Relaxed surfaces of Mo2SeS3 (P3m1)

Miller indices refer to the conventional cell with roughly a = 3.2 Å, c = 13.1 Å. A slab's termination, or an adsorbate's site, needn't be the most stable one. Unless it was free, the lattice is the bulk crystal's, which may come from another functional.

A (11-20) slab (16 Mo, 24 S and 8 Se atoms), relaxed in r2SCAN+rVV10:
48
Lattice="5.5533 0 0 0 12.6501 0 0 0 25.8016" pbc="T T F"
Se 5.531 7.771 6.992
S 1.845 1.563 7.285
S 0.005 4.579 7.254
S 1.842 11.112 7.283
Mo 1.684 6.069 7.487
Mo 0.193 0.015 7.559
Mo 4.534 6.185 8.756
Se 2.762 7.932 8.772
Mo 2.865 0.014 8.853
S 4.632 1.597 8.955
S 2.79 4.606 8.965
S 4.631 11.082 8.951
Se 5.517 7.896 10.375
Mo 5.546 0.015 10.524
S 1.882 1.53 10.489
S 5.526 4.763 10.477
Mo 1.873 6.243 10.468
S 1.882 11.149 10.487
Mo 2.809 0.015 12.112
S 4.65 1.57 12.12
S 2.759 4.744 12.122
Mo 4.599 6.278 12.097
Se 2.746 7.977 12.081
S 4.65 11.111 12.119
Mo 0.033 0.015 13.69
S 1.873 1.57 13.682
S 5.536 4.744 13.68
Mo 1.823 6.278 13.704
Se 5.522 7.977 13.72
S 1.874 11.111 13.682
Mo 2.769 0.015 15.278
S 4.658 1.53 15.312
S 2.75 4.763 15.325
Mo 4.65 6.243 15.333
S 4.659 11.149 15.314
Se 2.74 7.896 15.426
S 1.855 1.597 16.846
S 0.013 4.606 16.836
Mo 0.088 0.014 16.948
S 1.855 11.082 16.85
Mo 1.757 6.185 17.045
Se 5.539 7.932 17.03
Mo 2.969 0.015 18.242
Mo 4.46 6.069 18.314
S 4.622 1.563 18.517
S 2.782 4.579 18.547
S 4.618 11.112 18.518
Se 2.754 7.771 18.809

A (11-20) slab (24 Mo, 36 S and 12 Se atoms), relaxed in r2SCAN+rVV10 with the first 24 atoms held:
72
Lattice="5.5533 0 0 0 12.6501 0 0 0 32.214" pbc="T T F"
Mo 0 0.007 13.702
S 1.851 1.551 13.702
S 0 4.672 13.702
Mo 1.851 6.202 13.702
Se 0 7.904 13.702
S 1.851 11.115 13.702
Mo 2.777 0.007 15.305
S 4.628 1.551 15.305
S 2.777 4.672 15.305
Mo 4.628 6.202 15.305
Se 2.777 7.904 15.305
S 4.628 11.115 15.305
Mo 0 0.007 16.909
S 1.851 1.551 16.909
S 0 4.672 16.909
Mo 1.851 6.202 16.909
Se 0 7.904 16.909
S 1.851 11.115 16.909
Mo 2.777 0.007 18.512
S 4.628 1.551 18.512
S 2.777 4.672 18.512
Mo 4.628 6.202 18.512
Se 2.777 7.904 18.512
S 4.628 11.115 18.512
Se 5.55 7.71 6.99
S 0.024 4.518 7.237
S 1.83 1.527 7.297
S 1.825 11.078 7.301
Mo 1.705 6.005 7.473
Mo 0.176 12.632 7.571
Mo 4.554 6.116 8.748
Se 2.78 7.863 8.765
S 2.809 4.538 8.947
Mo 2.847 12.633 8.87
S 4.615 1.565 8.964
S 4.615 11.052 8.967
Se 5.538 7.824 10.369
S 1.862 1.509 10.499
S 5.547 4.685 10.466
Mo 1.89 6.166 10.454
S 1.864 11.122 10.506
Mo 5.529 12.64 10.536
Mo 2.786 0 12.124
S 4.626 1.554 12.122
S 2.782 4.671 12.11
Mo 4.628 6.199 12.088
Se 2.771 7.896 12.06
S 4.626 11.094 12.132
Mo 0.01 0 20.09
S 1.85 1.554 20.092
S 0.005 4.671 20.104
Mo 1.852 6.199 20.126
S 1.849 11.094 20.082
Se 5.547 7.896 20.154
S 4.638 1.509 21.715
S 2.77 4.685 21.748
S 4.64 11.122 21.708
Mo 2.752 12.64 21.678
Mo 4.666 6.166 21.76
Se 2.761 7.824 21.845
S 1.838 1.565 23.25
S 1.839 11.052 23.247
S 0.032 4.538 23.267
Mo 0.07 12.633 23.344
Se 0.004 7.863 23.449
Mo 1.777 6.116 23.466
Mo 2.952 12.632 24.643
Mo 4.481 6.005 24.741
S 4.606 1.527 24.917
S 4.602 11.078 24.913
S 2.801 4.518 24.977
Se 2.774 7.71 25.224
